Relaxed structures from a DFT study of these cases:
- tetrakis(dimethylamido)hafnium adsorbed on a full inhibitor layer of butanoic acid (bound by nPrCOOH → C4H7O2* + ½ H2; 6.3 per nm²) on bare Ru(0001)
- the reaction Hf(NMe2)4 → C8H23HfN4* + H* (by C-H scission; Hf(NMe2)4 = tetrakis(dimethylamido)hafnium) at a full inhibitor layer of butanoic acid (bound by nPrCOOH → C4H7O2* + ½ H2; 6.3 per nm²) on bare Ru(0001)
- the reaction Hf(NMe2)4 → Hf(NMe2)3* + NMe2* (Hf(NMe2)4 = tetrakis(dimethylamido)hafnium) at a full inhibitor layer of butanoic acid (bound by nPrCOOH → C4H7O2* + ½ H2; 6.3 per nm²) on bare Ru(0001)
- the reaction [C4H7O2]* + Hf(NMe2)4 → NMe2* + [C4H7O2]Hf(NMe2)3* (Hf(NMe2)4 = tetrakis(dimethylamido)hafnium) at a full inhibitor layer of butanoic acid (bound by nPrCOOH → C4H7O2* + ½ H2; 6.3 per nm²) on bare Ru(0001)
- tetrakis(dimethylamido)hafnium adsorbed on a full inhibitor layer of butanoic acid (bound by nPrCOOH → C4H7O2* + ½ H2; 6.3 per nm²), less one molecule per cell, on bare Ru(0001)
- the reaction Hf(NMe2)4 → C8H23HfN4* + H* (by C-H scission; Hf(NMe2)4 = tetrakis(dimethylamido)hafnium) at a full inhibitor layer of butanoic acid (bound by nPrCOOH → C4H7O2* + ½ H2; 6.3 per nm²), less one molecule per cell, on bare Ru(0001)
- the reaction Hf(NMe2)4 → Hf(NMe2)3* + NMe2* (Hf(NMe2)4 = tetrakis(dimethylamido)hafnium) at a full inhibitor layer of butanoic acid (bound by nPrCOOH → C4H7O2* + ½ H2; 6.3 per nm²), less one molecule per cell, on bare Ru(0001)
- the reaction [C4H7O2]* + Hf(NMe2)4 → NMe2* + [C4H7O2]Hf(NMe2)3* (Hf(NMe2)4 = tetrakis(dimethylamido)hafnium) at a full inhibitor layer of butanoic acid (bound by nPrCOOH → C4H7O2* + ½ H2; 6.3 per nm²), less one molecule per cell, on bare Ru(0001)

They can include metastable forms and reference structures, such as a clean host or a free molecule. Learned potentials proposed many of the starting structures, and made any amorphous part.

A slab (C48H94HfN4O20Ru100), relaxed in r2SCAN+rVV10 with the first 50 atoms held:
267
Lattice="13.485 0 0 -6.7425 11.6784 0 0 0 32.5" pbc="T T F"
Ru 0 1.557 6
Ru 2.697 1.557 6
Ru 5.394 1.557 6
Ru 8.091 1.557 6
Ru 10.788 1.557 6
Ru -1.349 3.893 6
Ru 1.348 3.893 6
Ru 4.045 3.893 6
Ru 6.742 3.893 6
Ru 9.439 3.893 6
Ru -2.697 6.229 6
Ru 0 6.229 6
Ru 2.697 6.229 6
Ru 5.394 6.229 6
Ru 8.091 6.229 6
Ru -4.046 8.564 6
Ru -1.349 8.564 6
Ru 1.348 8.564 6
Ru 4.045 8.564 6
Ru 6.742 8.564 6
Ru -5.394 10.9 6
Ru -2.697 10.9 6
Ru 0 10.9 6
Ru 2.697 10.9 6
Ru 5.394 10.9 6
Ru 1.348 0.779 8.126
Ru 4.045 0.779 8.126
Ru 6.742 0.779 8.126
Ru 9.439 0.779 8.126
Ru 12.136 0.779 8.126
Ru 0 3.114 8.126
Ru 2.697 3.114 8.126
Ru 5.394 3.114 8.126
Ru 8.091 3.114 8.126
Ru 10.788 3.114 8.126
Ru -1.349 5.45 8.126
Ru 1.348 5.45 8.126
Ru 4.045 5.45 8.126
Ru 6.742 5.45 8.126
Ru 9.439 5.45 8.126
Ru -2.697 7.786 8.126
Ru 0 7.786 8.126
Ru 2.697 7.786 8.126
Ru 5.394 7.786 8.126
Ru 8.091 7.786 8.126
Ru -4.046 10.121 8.126
Ru -1.349 10.121 8.126
Ru 1.348 10.121 8.126
Ru 4.045 10.121 8.126
Ru 6.742 10.121 8.126
Ru 0.007 1.558 10.258
Ru 2.693 1.56 10.252
Ru 5.401 1.554 10.257
Ru 8.086 1.554 10.263
Ru 10.786 1.558 10.252
Ru -1.341 3.89 10.258
Ru 1.343 3.89 10.264
Ru 4.044 3.894 10.251
Ru 6.749 3.893 10.257
Ru 9.436 3.896 10.251
Ru -2.698 6.23 10.252
Ru 0.007 6.23 10.259
Ru 2.693 6.232 10.253
Ru 5.401 6.226 10.257
Ru 8.086 6.226 10.262
Ru -4.049 8.567 10.252
Ru -1.341 8.562 10.258
Ru 1.344 8.561 10.264
Ru 4.044 8.565 10.252
Ru 6.749 8.565 10.258
Ru -5.399 10.897 10.264
Ru -2.699 10.901 10.252
Ru 0.007 10.9 10.258
Ru 2.693 10.902 10.252
Ru 5.401 10.897 10.258
Ru 1.35 0.761 12.303
Ru 4.042 0.776 12.258
Ru 6.749 0.793 12.318
Ru 9.463 0.765 12.296
Ru 12.109 0.796 12.289
Ru 0.006 3.13 12.321
Ru 2.721 3.101 12.295
Ru 5.367 3.132 12.288
Ru 8.093 3.096 12.301
Ru 10.785 3.112 12.258
Ru 1.351 5.432 12.305
Ru 4.042 5.447 12.258
Ru 9.464 5.436 12.295
Ru -1.376 5.468 12.29
Ru 6.749 5.464 12.316
Ru -2.7 7.783 12.259
Ru 0.007 7.802 12.321
Ru 2.721 7.773 12.297
Ru 5.367 7.802 12.289
Ru 8.093 7.767 12.303
Ru -4.022 10.108 12.298
Ru -1.376 10.138 12.289
Ru 1.35 10.104 12.306
Ru 4.042 10.118 12.258
Ru 6.749 10.136 12.32
O 1.277 0.589 14.36
O 9.678 0.642 14.378
O 11.902 0.932 14.369
O 6.822 1.019 14.398
O 8.024 2.921 14.358
O 2.936 2.979 14.376
O 5.16 3.273 14.367
O 0.081 3.357 14.403
O 1.279 5.261 14.365
O 9.68 5.306 14.377
O -1.583 5.606 14.371
O 6.827 5.686 14.391
O 8.025 7.592 14.361
O 2.938 7.655 14.38
O 5.163 7.937 14.37
O 0.079 8.031 14.4
O 1.276 9.937 14.368
O -3.805 9.991 14.383
O -1.581 10.278 14.368
O 6.821 10.363 14.4
C 4.044 3.165 14.949
C 7.399 6.665 14.95
C 10.787 0.822 14.952
C 7.395 2 14.952
C 0.651 4.338 14.958
C -2.698 5.493 14.952
C 4.048 7.833 14.953
C 0.648 9.013 14.958
C -2.696 10.175 14.954
C -6.091 11.344 14.954
H 4.874 0.66 16.142
H 11.628 2.966 16.197
H 4.854 5.329 16.214
H -3.618 7.629 16.224
H -1.877 7.655 16.245
H 4.874 9.988 16.237
H 3.14 0.645 16.298
H 9.89 2.963 16.309
H 3.115 5.297 16.266
H 3.134 9.964 16.253
C 10.778 1.022 16.437
C 4.03 3.372 16.432
C -2.716 5.7 16.436
C 4.035 8.035 16.438
C -2.697 10.393 16.437
C 7.349 2.087 16.458
H 6.587 4.078 16.531
C 0.603 4.422 16.466
H -0.157 6.414 16.532
C 7.349 6.739 16.454
H 6.615 8.74 16.51
C 0.603 9.083 16.465
C -6.128 11.423 16.461
H -0.162 1.729 16.603
H 1.556 1.655 16.627
H 8.301 3.99 16.64
H -0.127 11.088 16.582
C 4.053 0.217 16.712
C 10.789 2.518 16.736
C 4.006 4.868 16.725
H 1.554 6.325 16.684
C -2.748 7.199 16.723
C 4.014 9.532 16.733
H 1.584 10.964 16.739
H 8.197 1.514 16.843
H 6.462 1.56 16.811
H -0.282 3.89 16.816
H 6.463 6.205 16.797
H 8.196 6.165 16.839
H 1.446 8.496 16.839
H -0.287 8.554 16.81
H 8.318 8.628 16.752
H -5.277 10.844 16.832
H 6.474 10.893 16.82
H 11.652 0.549 16.879
H 9.889 0.557 16.861
H 3.15 2.89 16.857
H 4.913 2.919 16.877
H 1.453 3.853 16.851
H 9.891 5.216 16.861
H -1.832 5.253 16.885
H 3.152 7.557 16.86
H 4.915 7.578 16.884
H -3.582 9.931 16.875
H -1.819 9.927 16.878
C 0.668 1.156 17.014
C 7.391 3.506 16.992
C 0.635 5.839 17.009
C 7.376 8.147 17.016
C 0.654 10.484 17.043
C 4.187 0.511 18.201
C 10.886 2.776 18.232
C 4.049 5.129 18.224
C -2.774 7.466 18.22
C 4.023 9.799 18.232
H 5.21 0.358 18.542
C 0.653 1.163 18.534
H 3.902 1.534 18.45
C 7.305 3.543 18.509
H 10.725 3.827 18.48
C 0.512 5.871 18.526
H 3.8 6.161 18.475
C 7.172 8.14 18.521
H -2.979 8.513 18.453
H 3.754 10.829 18.474
H 11.867 2.49 18.616
H 5.041 4.919 18.629
C 0.526 10.464 18.56
H -3.55 6.868 18.705
H -1.823 7.2 18.684
H 3.31 9.146 18.743
H 5.005 9.601 18.662
H 10.142 2.19 18.778
H 3.342 4.483 18.751
H 6.224 7.668 18.789
H -3.192 11.522 18.787
H 1.5 0.607 18.94
H -0.256 0.693 18.923
H 0.7 2.179 18.936
H 6.372 3.096 18.868
H 7.354 4.568 18.893
H -0.419 5.402 18.86
H 0.523 6.897 18.907
H 7.167 9.151 18.932
H -0.44 10.056 18.872
H 8.124 2.982 18.965
H 1.334 5.334 19.004
H 7.962 7.585 19.035
H 1.299 9.841 19.013
H 0.619 11.466 18.987
H -4.364 10.152 19.915
H 9.469 4.544 20.293
H 4.609 7.541 20.453
H 5.652 6.148 20.767
H -3.109 5.927 20.92
H -2.408 8.748 20.901
H -5.821 10.279 20.908
C -4.736 10.157 20.951
C 9.717 5.103 21.205
C 5.11 6.966 21.247
H 7.276 3.946 21.427
H -4.311 11.047 21.442
N -4.388 8.946 21.648
H 10.288 4.423 21.856
N 8.531 5.601 21.863
H 4.317 6.527 21.875
C -2.959 8.814 21.852
H 4.851 9.562 21.888
N 6.01 7.797 22.014
C 7.646 4.531 22.281
H -2.731 7.907 22.426
H -2.547 9.664 22.417
Hf 7.972 7.463 22.452
C 5.315 8.904 22.639
H 6.764 4.934 22.798
H 8.14 3.833 22.974
H 6.004 9.515 23.231
H 4.516 8.563 23.315
H -4.901 9.728 24.399
N 8.243 7.658 24.471
H 7.991 5.618 24.916
C -4.991 8.921 25.131
C 8.178 6.569 25.421
H -4.056 8.896 25.713
H 7.687 9.187 25.833
H 9.119 6.462 25.982
H 7.377 6.717 26.161

A slab (C48H94HfN4O20Ru100), relaxed in r2SCAN+rVV10 with the first 50 atoms held:
267
Lattice="13.485 0 0 -6.7425 11.6784 0 0 0 32.5" pbc="T T F"
Ru 0 1.557 6
Ru 2.697 1.557 6
Ru 5.394 1.557 6
Ru 8.091 1.557 6
Ru 10.788 1.557 6
Ru -1.349 3.893 6
Ru 1.348 3.893 6
Ru 4.045 3.893 6
Ru 6.742 3.893 6
Ru 9.439 3.893 6
Ru -2.697 6.229 6
Ru 0 6.229 6
Ru 2.697 6.229 6
Ru 5.394 6.229 6
Ru 8.091 6.229 6
Ru -4.046 8.564 6
Ru -1.349 8.564 6
Ru 1.348 8.564 6
Ru 4.045 8.564 6
Ru 6.742 8.564 6
Ru -5.394 10.9 6
Ru -2.697 10.9 6
Ru 0 10.9 6
Ru 2.697 10.9 6
Ru 5.394 10.9 6
Ru 1.348 0.779 8.126
Ru 4.045 0.779 8.126
Ru 6.742 0.779 8.126
Ru 9.439 0.779 8.126
Ru 12.136 0.779 8.126
Ru 0 3.114 8.126
Ru 2.697 3.114 8.126
Ru 5.394 3.114 8.126
Ru 8.091 3.114 8.126
Ru 10.788 3.114 8.126
Ru -1.349 5.45 8.126
Ru 1.348 5.45 8.126
Ru 4.045 5.45 8.126
Ru 6.742 5.45 8.126
Ru 9.439 5.45 8.126
Ru -2.697 7.786 8.126
Ru 0 7.786 8.126
Ru 2.697 7.786 8.126
Ru 5.394 7.786 8.126
Ru 8.091 7.786 8.126
Ru -4.046 10.121 8.126
Ru -1.349 10.121 8.126
Ru 1.348 10.121 8.126
Ru 4.045 10.121 8.126
Ru 6.742 10.121 8.126
Ru 0.008 1.558 10.258
Ru 2.693 1.561 10.253
Ru 5.402 1.555 10.258
Ru 8.087 1.554 10.264
Ru 10.787 1.557 10.253
Ru -1.341 3.89 10.259
Ru 1.344 3.889 10.264
Ru 4.044 3.893 10.253
Ru 6.751 3.894 10.258
Ru 9.436 3.897 10.254
Ru -2.699 6.228 10.253
Ru 0.008 6.229 10.257
Ru 2.693 6.232 10.253
Ru 5.402 6.226 10.259
Ru 8.086 6.224 10.264
Ru -4.049 8.568 10.252
Ru -1.341 8.561 10.258
Ru 1.344 8.56 10.263
Ru 4.044 8.564 10.253
Ru 6.75 8.566 10.257
Ru -5.399 10.897 10.264
Ru -2.699 10.9 10.251
Ru 0.008 10.901 10.256
Ru 2.694 10.904 10.253
Ru 5.402 10.898 10.259
Ru 1.351 0.762 12.305
Ru 4.042 0.776 12.258
Ru 6.749 0.792 12.316
Ru 9.463 0.765 12.298
Ru 12.11 0.797 12.291
Ru 0.006 3.128 12.319
Ru 2.721 3.102 12.297
Ru 5.368 3.132 12.289
Ru 8.093 3.097 12.304
Ru 10.785 3.111 12.259
Ru 1.35 5.433 12.304
Ru 4.042 5.447 12.259
Ru 9.463 5.436 12.299
Ru -1.375 5.467 12.29
Ru 6.748 5.462 12.319
Ru -2.701 7.783 12.258
Ru 0.006 7.798 12.318
Ru 2.721 7.772 12.297
Ru 5.368 7.804 12.289
Ru 8.093 7.767 12.301
Ru -4.022 10.108 12.294
Ru -1.374 10.139 12.286
Ru 1.35 10.104 12.301
Ru 4.042 10.119 12.259
Ru 6.749 10.135 12.319
O 1.28 0.59 14.368
O 9.681 0.639 14.381
O 11.903 0.937 14.371
O 6.826 1.017 14.392
O 8.023 2.924 14.367
O 2.939 2.984 14.379
O 5.163 3.269 14.368
O 0.081 3.356 14.398
O 1.278 5.262 14.365
O 9.682 5.315 14.384
O -1.58 5.603 14.368
O 6.821 5.688 14.401
O 8.023 7.589 14.356
O 2.94 7.651 14.38
O 5.163 7.944 14.368
O 0.082 8.024 14.397
O 1.281 9.927 14.36
O -3.805 9.982 14.374
O -1.581 10.277 14.362
O 6.824 10.365 14.4
C -2.696 10.168 14.945
C 10.789 0.824 14.955
C 7.397 1.996 14.953
C 4.048 3.163 14.951
C 0.652 4.337 14.956
C -2.694 5.499 14.955
C 7.397 6.668 14.953
C 4.049 7.832 14.952
C 0.655 9.004 14.952
C -6.09 11.344 14.958
H -1.85 7.656 16.139
H 3.136 0.634 16.243
H 4.878 0.651 16.203
H 11.613 2.981 16.232
H 4.883 5.316 16.214
H 4.877 9.98 16.207
H 9.872 2.958 16.26
H 3.142 5.298 16.269
H -3.587 7.655 16.291
H 3.138 9.964 16.324
C 10.778 1.027 16.44
C 4.039 3.367 16.436
C -2.694 5.718 16.438
C 4.042 8.028 16.438
C -2.706 10.38 16.426
C 7.351 2.056 16.459
C 0.611 4.405 16.463
C 7.368 6.752 16.46
C 0.614 9.083 16.459
C -6.134 11.413 16.466
H -0.137 1.733 16.575
H 6.608 4.056 16.561
H -0.13 6.405 16.595
H 6.591 8.736 16.584
H 8.309 8.664 16.586
H -0.15 11.073 16.554
C 4.021 0.2 16.711
H 1.575 1.625 16.736
C 10.755 2.525 16.734
C 4.03 4.864 16.73
H 1.585 6.294 16.718
C -2.678 7.221 16.708
C 4.042 9.522 16.745
H 1.566 10.988 16.654
H 6.468 1.513 16.798
H 8.202 1.48 16.831
H 1.457 3.818 16.832
H -0.277 3.876 16.811
H 8.314 3.943 16.796
H 6.485 6.227 16.827
H 8.221 6.177 16.831
H 1.464 8.508 16.836
H -0.271 8.555 16.814
H -5.284 10.835 16.839
H 6.467 10.878 16.812
H 9.899 0.545 16.868
H 11.662 0.575 16.882
H 3.155 2.894 16.861
H 4.918 2.903 16.877
H -1.817 5.25 16.88
H 9.904 5.26 16.877
H 3.159 7.555 16.864
H 4.922 7.561 16.875
H -3.586 9.904 16.858
H -1.822 9.927 16.87
C 0.649 1.139 17.04
C 7.373 3.453 17.048
C 0.664 5.807 17.04
C 7.427 8.171 16.995
C 0.658 10.498 17.005
C 4.05 0.459 18.209
C 10.776 2.792 18.232
C 4.076 5.134 18.228
C -2.547 7.518 18.195
C 4.146 9.768 18.244
H -2.744 8.565 18.428
H 3.855 1.503 18.462
H 10.568 3.836 18.472
H 3.812 6.164 18.474
C 7.434 8.211 18.514
C 0.579 10.519 18.524
H 3.96 10.81 18.511
H 5.017 0.185 18.636
C 0.516 1.127 18.556
C 7.177 3.409 18.556
H 5.07 4.939 18.631
C 0.564 5.784 18.559
H -1.545 7.282 18.555
H 5.138 9.499 18.61
H 10.025 2.182 18.743
H 11.746 2.538 18.662
H -3.45 11.531 18.71
H 6.23 2.927 18.819
H 3.379 4.48 18.759
H -3.249 6.918 18.779
H 3.423 9.153 18.789
H 13.049 0.687 18.869
H -0.386 5.35 18.885
H 8.287 7.669 18.928
H 6.532 7.751 18.931
H 7.483 9.237 18.891
H -0.348 10.056 18.877
H 0.612 11.54 18.917
H 1.308 0.534 19.019
H 0.572 2.137 18.974
H 7.974 2.843 19.044
H 7.174 4.411 18.988
H 1.361 5.181 18.998
H 0.636 6.788 18.986
H 1.406 9.965 18.972
H 9.086 5.384 19.833
H -3.71 9.633 20.443
H -2.126 5.944 20.624
H 6.191 10.186 20.59
H 7.696 5.844 20.824
H -2.006 9.971 20.776
C 8.741 5.522 20.872
H 5.444 7.805 21.121
H -3.241 11.209 21.097
C -3.031 10.128 21.152
H 8.767 4.527 21.345
H -5.912 10.834 21.493
C -2.548 6.084 21.631
N 9.546 6.486 21.581
C 6.694 10.188 21.57
N 7.075 8.858 21.983
H -1.944 6.843 22.139
C 5.936 7.971 22.093
H -2.418 5.132 22.171
H 5.997 10.652 22.286
H 6.24 6.989 22.477
N -3.213 9.609 22.49
Hf -4.602 8.139 22.59
H 5.175 8.366 22.785
H -1.277 10.078 23.2
C -2.338 10.231 23.454
H -2.502 11.318 23.508
H -2.515 9.811 24.445
H 10.025 5.96 24.469
N 8.743 7.619 24.548
H 7.39 9.171 24.962
C 9.408 6.505 25.188
C 7.896 8.345 25.471
H 8.686 5.792 25.617
H 7.12 7.697 25.91
H -3.426 6.839 26.01
H -5.009 8.768 26.305

A slab (C44H87HfN4O18Ru100), relaxed in r2SCAN+rVV10 with the first 50 atoms held:
254
Lattice="13.485 0 0 -6.7425 11.6784 0 0 0 32.5" pbc="T T F"
Ru 0 1.557 6
Ru 2.697 1.557 6
Ru 5.394 1.557 6
Ru 8.091 1.557 6
Ru 10.788 1.557 6
Ru -1.349 3.893 6
Ru 1.348 3.893 6
Ru 4.045 3.893 6
Ru 6.742 3.893 6
Ru 9.439 3.893 6
Ru -2.697 6.229 6
Ru 0 6.229 6
Ru 2.697 6.229 6
Ru 5.394 6.229 6
Ru 8.091 6.229 6
Ru -4.046 8.564 6
Ru -1.349 8.564 6
Ru 1.348 8.564 6
Ru 4.045 8.564 6
Ru 6.742 8.564 6
Ru -5.394 10.9 6
Ru -2.697 10.9 6
Ru 0 10.9 6
Ru 2.697 10.9 6
Ru 5.394 10.9 6
Ru 1.348 0.779 8.126
Ru 4.045 0.779 8.126
Ru 6.742 0.779 8.126
Ru 9.439 0.779 8.126
Ru 12.136 0.779 8.126
Ru 0 3.114 8.126
Ru 2.697 3.114 8.126
Ru 5.394 3.114 8.126
Ru 8.091 3.114 8.126
Ru 10.788 3.114 8.126
Ru -1.349 5.45 8.126
Ru 1.348 5.45 8.126
Ru 4.045 5.45 8.126
Ru 6.742 5.45 8.126
Ru 9.439 5.45 8.126
Ru -2.697 7.786 8.126
Ru 0 7.786 8.126
Ru 2.697 7.786 8.126
Ru 5.394 7.786 8.126
Ru 8.091 7.786 8.126
Ru -4.046 10.121 8.126
Ru -1.349 10.121 8.126
Ru 1.348 10.121 8.126
Ru 4.045 10.121 8.126
Ru 6.742 10.121 8.126
Ru 0.004 1.553 10.241
Ru 8.085 1.554 10.247
Ru 9.44 3.897 10.246
Ru 4.041 8.567 10.244
Ru 2.695 1.561 10.255
Ru 5.402 1.551 10.26
Ru 10.788 1.556 10.251
Ru -1.344 3.889 10.255
Ru 1.349 3.887 10.259
Ru 4.047 3.889 10.255
Ru 6.748 3.892 10.253
Ru -2.698 6.23 10.253
Ru 0.008 6.228 10.258
Ru 2.693 6.23 10.252
Ru 5.4 6.227 10.255
Ru 8.087 6.226 10.26
Ru -4.049 8.568 10.253
Ru -1.341 8.566 10.264
Ru 1.346 8.565 10.272
Ru 6.747 8.568 10.262
Ru -5.4 10.895 10.265
Ru -2.698 10.899 10.26
Ru 0.008 10.897 10.271
Ru 2.693 10.899 10.258
Ru 5.397 10.893 10.257
Ru 1.338 0.768 12.301
Ru 4.044 0.777 12.264
Ru 6.769 0.79 12.326
Ru 9.484 0.771 12.268
Ru 12.082 0.785 12.267
Ru -0.007 3.107 12.303
Ru 2.732 3.103 12.307
Ru 5.386 3.121 12.294
Ru 8.113 3.092 12.288
Ru 10.793 3.071 12.266
Ru 1.346 5.424 12.303
Ru 4.045 5.447 12.257
Ru 9.467 5.437 12.295
Ru -1.375 5.46 12.288
Ru 6.752 5.464 12.31
Ru -2.701 7.786 12.263
Ru 0.002 7.798 12.316
Ru 2.722 7.771 12.303
Ru 5.361 7.808 12.293
Ru 8.091 7.769 12.299
Ru -4.033 10.113 12.3
Ru -1.386 10.143 12.315
Ru 1.355 10.108 12.337
Ru 4.037 10.163 12.278
Ru 6.728 10.151 12.326
O 8.208 2.87 14.339
O 1.206 0.656 14.366
O 7.022 0.96 14.412
O 3.005 3.077 14.4
O 0.087 3.293 14.354
O 5.239 3.259 14.375
O 1.247 5.22 14.364
O 9.679 5.343 14.38
O -1.575 5.54 14.366
O 6.848 5.672 14.379
O 2.931 7.612 14.384
O 8.011 7.601 14.353
O 5.155 7.897 14.379
O 0.043 7.994 14.385
O 1.239 9.899 14.42
O -3.875 10.064 14.378
O -1.648 10.328 14.417
O 6.682 10.476 14.418
C 7.734 1.863 14.937
C 4.118 3.323 14.948
C 0.659 4.261 14.932
C 7.399 6.663 14.939
C -2.69 5.461 14.954
C 4.038 7.796 14.961
C 0.608 8.958 14.979
C -2.783 10.278 14.974
C -6.231 11.463 14.965
H -0.734 1.854 15.953
H 3.232 0.919 16.108
H 3.154 9.975 16.082
H -1.855 7.58 16.178
H 4.896 9.976 16.164
H 11.672 0.533 16.348
H 4.967 0.749 16.305
H 3.719 4.849 16.298
C 0.291 0.034 16.436
H 8.8 0.819 16.386
C 8.134 1.69 16.377
C 4.082 3.813 16.372
C 0.646 4.228 16.436
C -2.676 5.629 16.445
C 7.326 6.736 16.439
H -3.581 7.574 16.414
C 4.016 8.044 16.441
C -2.86 10.574 16.446
H 9.828 2.976 16.532
H 6.167 4.227 16.48
H 6.601 8.736 16.52
C 0.521 8.955 16.487
C 12.612 1.015 16.638
H 1.862 5.967 16.613
C 4.002 9.565 16.639
H -0.101 10.99 16.621
C 4.003 0.404 16.694
H 1.364 3.455 16.732
H 8.3 3.793 16.734
H 6.407 6.237 16.748
H 8.314 8.628 16.685
H 1.201 0.485 16.84
H -0.326 3.848 16.755
H 8.142 6.125 16.841
H 0.168 6.265 16.814
C -2.653 7.122 16.767
H -0.396 8.438 16.764
H -3.816 10.212 16.83
H 3.304 3.269 16.91
H -1.786 5.152 16.857
H 9.931 5.16 16.883
H 3.129 7.589 16.881
H 4.896 7.611 16.913
H 1.333 8.32 16.853
H 7.257 1.392 16.956
C 8.841 2.88 16.994
C 7.385 8.147 16.996
H -2.055 10.053 16.967
H 1.571 10.737 17.008
H 6.845 10.774 16.961
C 5.401 3.784 17.118
C 0.961 5.562 17.078
C 0.579 10.317 17.145
H 5.704 2.747 17.283
C 12.539 1.505 18.078
C 3.932 9.955 18.106
C 3.86 0.725 18.176
H 11.746 2.246 18.205
H 3.775 11.029 18.225
H 4.958 5.538 18.319
C -2.457 7.358 18.256
H 3.985 1.791 18.374
H -0.003 1.972 18.379
C 8.962 2.742 18.505
C 5.295 4.506 18.454
C 7.251 8.155 18.51
H -2.547 8.414 18.515
H 2.876 0.431 18.552
C 1.126 5.462 18.585
H -1.471 7.014 18.582
H 3.107 9.444 18.609
H 4.853 9.691 18.632
C 0.262 10.257 18.631
H 4.604 0.193 18.776
H 12.345 0.685 18.774
H 9.467 1.812 18.782
H 1.963 4.806 18.84
H -3.204 6.812 18.839
H 6.311 7.695 18.831
H -0.761 9.918 18.818
H 9.526 3.569 18.944
H 7.279 9.169 18.912
H 7.974 2.727 18.973
H 6.252 4.533 18.98
H 1.321 6.439 19.037
H 8.062 7.593 18.981
H 4.567 4.018 19.109
H 0.231 5.049 19.06
H 0.376 11.239 19.097
H 0.929 9.566 19.155
H -3.817 9.957 19.544
H -5.826 11.356 19.718
H 6.338 1.504 20.177
H 2.657 2.427 20.349
C -3.783 9.913 20.645
C -5.754 11.26 20.814
H 5.208 2.654 20.905
H 1.203 3.259 20.908
H -4.302 8.988 20.942
H -2.732 9.818 20.936
H 2.784 4.053 21.042
C 5.936 1.872 21.135
C 2.266 3.086 21.137
H 7.097 10.408 21.104
N -4.384 11.083 21.244
H 0.557 0.485 21.254
H 0.009 10.991 21.445
H 6.773 2.347 21.672
N 5.327 0.816 21.909
C -0.452 11.489 22.31
N 2.451 2.494 22.445
Hf 3.366 0.683 22.468
H 7.107 0.246 22.908
H -0.93 10.718 22.922
H 0.847 3.504 23.38
C 1.926 3.326 23.503
H 2.415 4.312 23.526
H -4.741 9.962 24.124
N -3.432 11.579 24.338
H 2.077 2.85 24.473
H 4.695 1.397 24.867
C -4.113 10.429 24.885
C 4.166 0.546 25.314
H -3.403 9.673 25.254
H -4.756 10.707 25.734
H -1.812 11.538 25.708
H 3.594 0.929 26.172
